Relaxed structures: amorphous Mo72Ti16Nb12

A learned potential made each cell by melting and quenching, and DFT then relaxed it at 0 K.

A cell of the glass, with its volume free (72 Mo, 12 Nb and 16 Ti atoms), relaxed in r2SCAN:
100
Lattice="11.8326 0 0 0 11.8326 0 0 0 11.8326" pbc="T T T"
Mo 0.37 6.346 0.056
Mo 2.615 11.213 0.067
Ti 2.675 7.856 0.174
Mo 5.337 0.619 0.387
Nb 5.15 6.374 0.383
Mo 0.572 3.867 0.549
Mo 3.24 2.446 0.679
Mo 8.317 2.816 0.669
Mo 8.279 0.289 0.94
Mo 1.097 1.212 0.92
Ti 9.828 7.261 1.24
Ti 11.004 11.328 1.164
Nb 5.753 3.728 1.294
Nb 4.551 9.832 1.366
Mo 7.766 5.544 1.458
Mo 6.994 8.188 1.469
Mo 3.092 5.181 1.552
Mo 10.523 2.365 1.95
Mo 11.828 8.69 1.919
Mo 8.936 9.674 2.429
Mo 1.831 10.303 2.359
Mo 10.375 5.002 2.647
Mo 0.846 6.261 2.584
Nb 3.412 0.771 2.821
Mo 6.457 1.745 2.83
Mo 3.494 7.782 2.778
Nb 1.36 3.4 3.09
Ti 6.434 11.199 3.144
Mo 9.221 0.509 3.364
Mo 0.353 0.84 3.424
Mo 4.269 3.465 3.353
Ti 5.706 5.984 3.504
Mo 7.941 3.829 3.614
Mo 8.295 6.979 3.814
Mo 6.203 8.829 3.781
Mo 11.162 10.363 3.853
Mo 10.69 7.58 4.209
Mo 3.94 10.289 4.227
Mo 3.08 5.748 4.304
Mo 10.383 2.873 4.461
Mo 1.449 8.196 4.676
Mo 4.634 1.013 5.141
Mo 0.557 5.139 5.059
Mo 7.456 1.06 5.159
Ti 1.676 11.229 5.249
Nb 8.633 10.102 5.326
Mo 9.79 5.359 5.428
Mo 4.153 8.157 5.439
Mo 5.834 3.351 5.497
Ti 2.981 3.584 5.599
Mo 0.777 2.067 5.775
Mo 10.551 0.538 5.912
Mo 7.346 5.494 5.965
Mo 6.792 7.968 6.157
Mo 11.335 9.461 6.192
Mo 6.162 10.569 6.253
Ti 8.414 2.968 6.565
Mo 4.934 5.794 6.594
Mo 2.537 6.281 6.92
Mo 9.224 7.649 6.934
Mo 10.815 3.622 7.083
Mo 1.997 8.913 7.134
Mo 3.838 10.968 7.129
Ti 11.706 6.599 7.165
Mo 2.662 1.512 7.365
Nb 5.743 1.477 7.637
Mo 8.133 0.374 7.726
Mo 1.021 11.434 7.834
Mo 1.315 4.056 7.856
Nb 4.674 8.443 8.031
Ti 10.066 10.713 8.08
Mo 3.842 3.761 8.262
Mo 6.42 4.048 8.253
Mo 9.077 5.238 8.283
Mo 11.087 1.55 8.503
Ti 6.905 6.712 8.603
Ti 7.834 9.335 8.716
Mo 11.713 8.991 8.793
Ti 5.768 11.069 9.228
Ti 1.58 7.007 9.338
Mo 8.931 2.88 9.425
Mo 4.484 6.062 9.505
Ti 2.675 9.741 9.628
Mo 11.54 4.437 9.719
Nb 3.641 0.764 9.77
Nb 10.192 7.09 9.873
Mo 1.67 2.353 10.155
Mo 8.981 0.151 10.254
Nb 0.218 11.467 10.329
Mo 6.754 1.672 10.42
Mo 4.741 3.35 10.583
Nb 5.332 8.665 10.627
Mo 7.129 4.683 10.69
Mo 2.548 4.906 10.807
Mo 7.815 7.331 11.067
Mo 10.704 2.013 11.243
Mo 0.359 8.921 11.272
Ti 9.571 9.515 11.335
Mo 9.718 4.873 11.456
Mo 6.986 10.358 11.654

A cell of the glass, with its volume free (72 Mo, 12 Nb and 16 Ti atoms), relaxed in r2SCAN:
100
Lattice="11.8059 0 0 0 11.8059 0 0 0 11.8059" pbc="T T T"
Mo 9.011 3.946 0.094
Ti 0.175 4.468 0.158
Mo 0.218 7.549 0.247
Mo 8.713 1.446 0.427
Ti 1.31 1.818 0.688
Mo 2.602 8.625 0.807
Mo 3.048 3.978 0.938
Mo 5.022 9.6 0.981
Mo 2.326 11.3 1.007
Mo 4.552 6.427 1.078
Nb 9.721 8.994 1.134
Mo 6.05 4.392 1.319
Mo 10.831 11.679 1.365
Mo 6.757 7.946 1.551
Ti 6.58 1.802 1.658
Mo 10.776 2.451 1.876
Mo 8.43 6.077 1.881
Mo 1.757 6.237 2.036
Ti 7.811 10.866 2.06
Mo 4.889 0.125 2.365
Mo 10.78 4.908 2.39
Mo 0.545 9.465 2.426
Mo 11.021 7.354 2.755
Mo 3.01 1.818 2.879
Mo 8.35 3.406 2.903
Mo 1.192 3.495 2.963
Nb 3.079 10.266 3.341
Mo 0.47 0.52 3.369
Ti 3.604 4.956 3.459
Ti 4.586 7.564 3.454
Mo 9.202 0.944 3.554
Mo 6.634 5.537 3.675
Mo 10.211 10.235 3.744
Mo 5.274 2.797 3.759
Mo 8.241 8.108 3.832
Nb 5.835 9.919 3.92
Mo 1.986 7.776 4.058
Mo 6.748 0.749 4.448
Mo 9.487 5.637 4.559
Ti 0.749 5.525 4.747
Nb 10.703 2.872 4.922
Mo 3.929 0.285 5.125
Ti 11.319 8.264 5.118
Mo 7.631 3.251 5.327
Mo 8.177 10.529 5.255
Mo 3.035 3.33 5.446
Ti 1.287 1.377 5.505
Mo 1.162 10.4 5.46
Mo 3.62 9.178 5.702
Mo 5.423 4.668 5.769
Nb 6.057 7.825 5.907
Mo 10.781 11.544 6
Ti 3.384 6.225 6.093
Mo 8.915 8.221 6.272
Mo 7.773 5.822 6.502
Ti 5.39 1.691 6.703
Nb 8.622 1.075 6.842
Mo 10.916 6.095 6.812
Nb 6.079 10.695 6.846
Mo 1.467 7.613 6.952
Mo 9.548 3.941 7.129
Mo 1.099 4.21 7.194
Ti 2.535 1.752 7.683
Mo 11.188 8.911 7.654
Mo 3.559 11.116 7.7
Mo 11.572 1.998 7.873
Mo 4.035 3.865 7.901
Mo 6.817 3.251 7.998
Mo 4.14 8.438 8.077
Mo 1.084 10.863 8.104
Mo 5.535 5.958 8.258
Mo 8.598 10.057 8.256
Mo 6.987 7.999 8.507
Mo 2.799 6.095 8.753
Mo 9.383 7.045 8.829
Mo 10.507 11.657 8.888
Mo 7.388 0.499 9.19
Mo 4.744 1.242 9.236
Ti 8.071 4.95 9.27
Mo 9.118 2.33 9.429
Mo 0.234 6.46 9.366
Mo 10.785 4.294 9.462
Mo 5.776 10.104 9.595
Mo 1.778 8.564 9.802
Nb 1.858 3.484 9.932
Mo 1.652 0.686 10.015
Mo 10.618 8.88 10.135
Mo 3.365 10.607 10.406
Nb 4.587 4.624 10.546
Mo 4.558 7.779 10.54
Nb 6.61 2.825 10.734
Ti 11.076 1.775 10.857
Mo 7.795 8.736 11.011
Ti 6.906 6.259 11.148
Mo 9.079 11.006 11.078
Ti 2.344 6.142 11.225
Mo 0.405 10.437 11.33
Mo 9.737 6.366 11.417
Nb 6.221 11.709 11.524
Nb 4.023 1.688 11.756

A cell of the glass, with its volume free (72 Mo, 12 Nb and 16 Ti atoms), relaxed in r2SCAN:
100
Lattice="11.8154 0 0 0 11.8154 0 0 0 11.8154" pbc="T T T"
Nb 6.291 0.336 0.013
Mo 1.491 6.824 0.035
Ti 5.338 2.651 0.415
Mo 9.197 0.845 0.559
Ti 7.501 7.468 0.747
Ti 3.177 0.53 0.8
Ti 0.556 1.758 0.786
Mo 5.836 4.997 0.836
Mo 4.365 7.572 0.965
Mo 11.712 8.579 1.146
Mo 2.905 3.232 1.549
Mo 10.321 3.375 1.466
Mo 10.324 6.477 1.495
Mo 0.782 10.952 1.512
Mo 4.563 10.279 1.744
Mo 0.894 5.009 1.751
Ti 9.487 9.743 1.887
Ti 8.218 4.85 2.15
Mo 7.551 2.295 2.283
Mo 7.359 11.551 2.43
Mo 3.401 5.764 2.451
Ti 1.895 8.248 2.503
Mo 6.556 8.983 2.53
Ti 10.554 0.803 2.685
Mo 4.831 1.128 2.716
Mo 5.984 6.392 3.041
Mo 1.7 1.1 3.35
Mo 5.403 3.635 3.279
Mo 0.315 3.115 3.43
Mo 8.439 7.088 3.534
Ti 2.907 10.783 3.684
Mo 10.983 7.917 3.83
Mo 11.624 10.452 3.855
Ti 10.486 5.324 4.017
Nb 4.034 8.21 4.027
Mo 2.941 3.829 4.17
Mo 8.473 9.404 4.329
Mo 1.599 6.27 4.48
Mo 5.792 10.693 4.488
Mo 8.781 0.002 4.558
Nb 9.369 2.726 4.641
Mo 6.697 1.713 4.881
Ti 7.287 4.736 5.064
Mo 4.039 1.063 5.167
Mo 4.539 5.706 5.244
Nb 1.481 8.912 5.328
Mo 11.291 1.08 5.501
Nb 6.149 7.684 5.698
Mo 11.783 3.838 5.921
Mo 2.075 2.284 6.036
Mo 10.463 10.11 6.075
Ti 1.429 11.451 6.221
Nb 9.195 7.467 6.319
Mo 4.079 10.083 6.351
Mo 11.767 6.531 6.466
Ti 4.971 3.372 6.656
Mo 9.466 4.821 6.719
Mo 7.454 9.805 6.701
Nb 2.292 4.969 6.754
Mo 3.016 7.583 6.879
Mo 8.733 0.279 7.078
Nb 5.773 0.233 7.18
Mo 7.507 2.769 7.251
Mo 10.169 2.302 7.643
Mo 0.107 8.753 7.705
Nb 7.135 5.814 7.806
Mo 3.36 0.884 7.949
Mo 4.33 6.012 8.278
Mo 5.337 8.815 8.322
Ti 0.977 1.925 8.501
Mo 11.71 4.41 8.529
Mo 2.364 9.933 8.488
Mo 11.339 11.508 8.478
Mo 3.059 3.695 8.819
Ti 10.177 6.646 8.807
Mo 9.534 9.771 8.799
Mo 8.909 3.95 9.22
Mo 1.44 6.294 9.203
Mo 6.963 10.774 9.268
Mo 5.845 1.708 9.354
Mo 7.726 8.101 9.474
Nb 8.737 0.795 9.715
Nb 5.869 4.118 9.769
Mo 4.207 11.132 9.811
Mo 3.36 7.933 9.971
Mo 0.451 8.999 10.107
Mo 1.496 0.011 10.41
Mo 10.892 2.202 10.421
Mo 5.755 6.72 10.427
Mo 3.207 2.091 10.632
Mo 1.146 3.859 10.934
Mo 8.187 5.742 10.874
Mo 10.67 5.065 11.096
Ti 9.934 8.127 11.13
Mo 3.529 5.22 11.324
Mo 5.575 9.33 11.291
Mo 10.845 11.028 11.267
Mo 8.162 10.173 11.477
Mo 8.183 3.138 11.607
Nb 2.519 9.649 11.77

A cell of the glass, with its volume free (72 Mo, 12 Nb and 16 Ti atoms), relaxed in r2SCAN:
100
Lattice="11.793 0 0 0 11.793 0 0 0 11.793" pbc="T T T"
Mo 3.09 4.639 0.263
Nb 6.756 1.543 0.391
Mo 7.798 4.565 0.382
Mo 1.491 0.237 0.474
Mo 6.54 10.461 0.651
Mo 5.016 6.088 0.784
Mo 1.276 9.091 1.009
Nb 0.024 6.349 1.056
Mo 8.975 11.75 1.353
Mo 11.222 1.696 1.485
Nb 7.109 7.571 1.464
Mo 10.208 8.717 1.479
Mo 4.602 0.252 1.555
Mo 4.166 8.809 1.605
Ti 5.369 3.225 1.67
Mo 2.699 2.132 1.843
Mo 10.045 4.389 1.845
Ti 2.491 6.664 2.105
Nb 1.064 4.056 2.345
Nb 8.413 2.585 2.523
Mo 11.655 10.706 2.588
Mo 2.666 10.936 2.709
Mo 8.2 9.69 2.805
Mo 6.865 5.268 2.878
Nb 9.474 6.779 2.976
Mo 3.855 4.482 3.208
Ti 6.691 0.601 3.259
Mo 5.642 9.77 3.386
Ti 0.252 8.023 3.531
Mo 1.05 1.145 3.649
Ti 4.897 7.101 3.573
Mo 9.818 0.202 3.869
Mo 3.944 1.876 4.04
Mo 10.75 2.878 4.046
Nb 2.793 8.661 4.24
Mo 11.584 5.434 4.264
Mo 6.312 3.275 4.366
Mo 2.399 5.957 4.687
Mo 9.961 9.232 4.749
Ti 8.684 4.689 4.762
Ti 7.478 7.611 4.813
Mo 4.003 11.22 4.893
Mo 1.47 3.362 5.323
Ti 0.665 10.626 5.25
Mo 7.291 10.729 5.267
Mo 8.569 1.766 5.424
Mo 5.775 5.655 5.629
Mo 5.737 1.304 5.856
Mo 10.143 6.925 5.913
Mo 11.465 1.504 6.039
Ti 5.167 8.902 6.037
Mo 0.888 7.671 6.133
Mo 4.119 3.812 6.211
Ti 2.632 1.231 6.528
Mo 9.802 11.325 6.531
Mo 10.335 4.062 6.629
Mo 3.671 6.919 6.83
Ti 7.314 3.317 7.041
Mo 8.243 9.166 6.985
Mo 2.475 9.911 7.073
Mo 1.799 5.135 7.348
Mo 8.132 6.013 7.261
Mo 4.991 11.192 7.465
Mo 11.241 9.064 7.559
Mo 0.383 -0.001 7.87
Mo 7.484 0.42 7.889
Mo 6.088 7.616 8.092
Mo 9.622 1.752 8.32
Nb 4.907 2.004 8.333
Mo 5.684 4.894 8.274
Nb 0.329 3.031 8.472
Mo 11.122 6.051 8.48
Mo 1.659 7.613 8.627
Mo 9.073 7.7 8.94
Mo 3.961 9.205 8.935
Mo 3.048 3.647 9.116
Ti 9.905 10.494 9.142
Ti 2.593 0.54 9.299
Nb 8.968 4.49 9.265
Ti 7.036 9.765 9.317
Mo 7.163 2.491 9.703
Mo 3.964 6.243 9.658
Nb 1.097 10.094 9.858
Mo 11.446 1.014 10.249
Mo 7.023 6.549 10.24
Mo 5.497 11.714 10.211
Ti 1.173 5.409 10.269
Mo 8.344 0.042 10.545
Mo 11.361 8.158 10.54
Mo 5.544 4.121 10.771
Mo 10.967 3.985 11.022
Mo 5.413 8.424 11.004
Mo 4.037 1.944 11.173
Mo 1.43 2.777 11.233
Mo 2.537 7.626 11.247
Mo 9.624 6.449 11.433
Mo 8.548 9.084 11.367
Mo 9.32 2.282 11.457
Nb 3.479 10.476 11.471
Ti 10.924 10.754 11.769

A cell of the glass, with its volume free (72 Mo, 12 Nb and 16 Ti atoms), relaxed in r2SCAN:
100
Lattice="11.8096 0 0 0 11.8096 0 0 0 11.8096" pbc="T T T"
Mo 11.742 8.488 0.142
Mo 6.2 0.377 0.198
Nb 3.473 11.265 0.16
Mo 10.236 10.837 0.373
Mo 10.218 5.949 0.636
Mo 4.539 6.486 0.586
Mo 7.3 5.333 0.673
Ti 4.813 3.809 0.998
Ti 7.721 10.366 1.103
Mo 8.799 1.297 1.536
Nb 2.552 8.584 1.474
Mo 0.294 4.082 1.56
Ti 6.928 7.744 1.726
Mo 11.617 0.897 1.844
Mo 2.429 2.562 1.762
Mo 9.549 8.571 2.072
Mo 2.802 5.513 2.196
Mo 4.561 1.222 2.275
Mo 8.982 4.067 2.323
Mo 6.645 2.789 2.421
Mo 11.763 6.753 2.432
Ti 4.911 10.23 2.452
Nb 2.147 11.582 2.471
Mo 0.171 9.683 2.582
Mo 5.736 5.428 2.831
Mo 6.855 0.002 3.072
Mo 4.46 7.793 3.25
Mo 8.654 6.382 3.384
Mo 9.746 11.266 3.358
Mo 10.757 2.671 3.55
Mo 7.496 9.259 3.808
Nb 4.048 3.298 3.909
Mo 1.428 4.5 4.065
Mo 1.711 7.242 4.139
Mo 8.335 1.861 4.263
Mo 1.185 1.915 4.373
Mo 2.72 9.663 4.352
Mo 10.822 5.557 4.455
Mo 0.176 11.311 4.595
Nb 10.318 8.517 4.668
Mo 3.202 0.411 4.817
Mo 6.319 7.209 4.843
Mo 5.786 1.252 4.946
Nb 6.733 4.289 5.037
Mo 3.978 5.552 5.104
Nb 5.303 10.091 5.28
Mo 8.143 11.174 5.53
Ti 9.303 3.933 5.85
Mo 0.986 9.145 6.074
Mo 8.488 6.504 6.167
Mo 3.713 7.789 6.164
Nb 10.408 1.268 6.281
Mo 0.032 3.498 6.379
Mo 1.293 6.027 6.397
Ti 2.573 3.175 6.505
Mo 7.507 1.938 6.796
Ti 7.865 8.974 6.906
Mo 10.55 10.488 6.943
Ti 1.203 0.487 7.074
Mo 4.185 0.937 7.137
Mo 5.268 3.463 7.069
Nb 10.782 7.78 7.228
Mo 6 6.274 7.409
Ti 3.155 10.206 7.442
Mo 6.146 11.174 7.485
Ti 3.677 5.376 7.815
Mo 10.409 5.146 7.952
Mo 7.593 4.415 8.205
Mo 8.612 11.757 8.183
Mo 1.958 7.648 8.254
Mo 5.197 8.559 8.489
Mo 0.485 2.578 8.793
Mo 9.455 2.726 8.764
Ti 1.351 5.002 8.82
Mo 8.418 7.274 8.771
Ti 0.585 9.824 8.941
Mo 3.314 2.578 8.959
Ti 6.499 1.612 9.233
Nb 11.112 0.371 9.429
Mo 2.282 0.128 9.46
Mo 9.816 9.67 9.453
Mo 4.763 11.159 9.677
Nb 11.194 7.08 9.845
Mo 7.132 10.056 9.885
Nb 5.506 4.403 10.029
Mo 3.822 6.614 10.01
Ti 2.831 9.031 10.338
Mo 8.842 5.209 10.38
Mo 6.467 6.995 10.504
Mo 11.498 4.357 10.577
Mo 8.572 0.459 10.725
Mo 4.361 1.925 11.12
Mo 2.645 4.194 11.135
Mo 1.25 1.857 11.447
Mo 7.405 2.981 11.428
Ti 8.791 8.096 11.396
Mo 5.319 9.117 11.643
Ti 10.244 2.629 11.711
Mo 1.439 6.355 11.695
Mo 0.869 10.917 11.766

A cell of the glass, with its volume free (72 Mo, 12 Nb and 16 Ti atoms), relaxed in r2SCAN:
100
Lattice="11.8227 0 0 0 11.8227 0 0 0 11.8227" pbc="T T T"
Mo 3.221 5.995 0.17
Mo 4.978 3.568 0.325
Mo 1.651 3.808 0.535
Ti 7.92 8.612 0.482
Ti 9.948 3.384 0.658
Mo 3.146 1.698 0.902
Mo 11.382 5.915 0.921
Mo 5.843 6.378 0.932
Nb 10.269 10.372 0.944
Mo 5.813 0.488 1.001
Mo 11.8 1.456 1.038
Mo 8.464 6.014 1.085
Mo 5.624 9.273 1.38
Mo 1.404 11.178 1.409
Mo 3.028 8.902 1.789
Ti 8.916 0.826 1.877
Mo 7.455 3.036 1.891
Mo 0.39 8.681 2.083
Mo 1.718 6.354 2.201
Mo 9.761 7.79 2.428
Mo 3.919 11.573 2.501
Ti 3.274 4.218 2.609
Mo 0.246 4.024 2.732
Mo 4.937 2.375 2.926
Mo 4.229 6.857 2.952
Nb 8.153 9.969 2.993
Mo 6.169 4.905 3.073
Mo 11.239 11.458 3.167
Ti 1.702 1.586 3.299
Mo 10.446 2.256 3.453
Mo 9.36 4.99 3.477
Nb 7.145 7.409 3.459
Ti 6.55 0.294 3.664
Mo 11.464 6.487 3.916
Nb 4.81 9.486 3.855
Mo 2.018 10.66 4.099
Nb 8.012 2.723 4.375
Ti 2.098 8.028 4.491
Mo 11.131 9.269 4.465
Mo 1.756 5.352 4.873
Nb 9.192 11.686 4.938
Mo 4.468 0.29 5.189
Mo 9.248 7.612 5.242
Mo 4.044 4.784 5.306
Ti 5.654 2.825 5.384
Mo 11.759 3.786 5.531
Mo 5.048 7.202 5.469
Mo 7.039 5.257 5.601
Mo 11.709 0.458 5.656
Ti 2.462 2.638 5.661
Nb 6.669 9.766 5.762
Mo 9.527 5.163 6.074
Mo 3.751 9.609 6.269
Ti 9.816 2.379 6.356
Mo 2.286 0.189 6.495
Mo 7.009 0.579 6.486
Ti 1.039 9.649 6.531
Nb 0.021 6.997 6.66
Mo 7.408 7.424 6.941
Mo 10.046 9.659 6.872
Mo 2.788 7.238 6.974
Mo 7.455 2.967 7.353
Mo 4.482 2.401 7.519
Nb 2.036 4.497 7.736
Mo 4.973 5.149 7.695
Mo 0.088 1.986 7.91
Mo 4.957 11.274 7.864
Mo 9.52 0.256 7.995
Mo 10.89 4.593 8.149
Mo 7.661 9.779 8.14
Ti 5.231 8.159 8.275
Ti 7.778 5.328 8.524
Mo 0.129 11.319 8.512
Ti 9.744 7.399 8.552
Mo 2.529 1.551 8.676
Mo 0.336 8.538 8.91
Nb 2.746 9.949 8.983
Mo 7.205 0.668 9.09
Mo 2.946 6.794 9.348
Mo 9.193 2.925 9.378
Mo 6.059 3.245 9.491
Mo 0.524 6.111 9.902
Mo 9.533 9.957 9.88
Mo 3.218 3.855 10.116
Ti 0.209 3.368 10.248
Mo 5.35 5.786 10.158
Mo 7.51 7.314 10.161
Mo 5.963 10.173 10.2
Nb 4.687 1.075 10.386
Mo 9.833 5.438 10.501
Nb 10.298 0.84 10.672
Mo 1.485 1.035 10.799
Mo 0.432 10.283 10.989
Mo 4.53 8.271 11.073
Mo 7.49 4.486 11.241
Mo 7.546 1.817 11.357
Mo 10.461 7.935 11.4
Mo 1.65 8.1 11.541
Ti 3.507 10.77 11.611
Mo 7.843 11.154 11.766
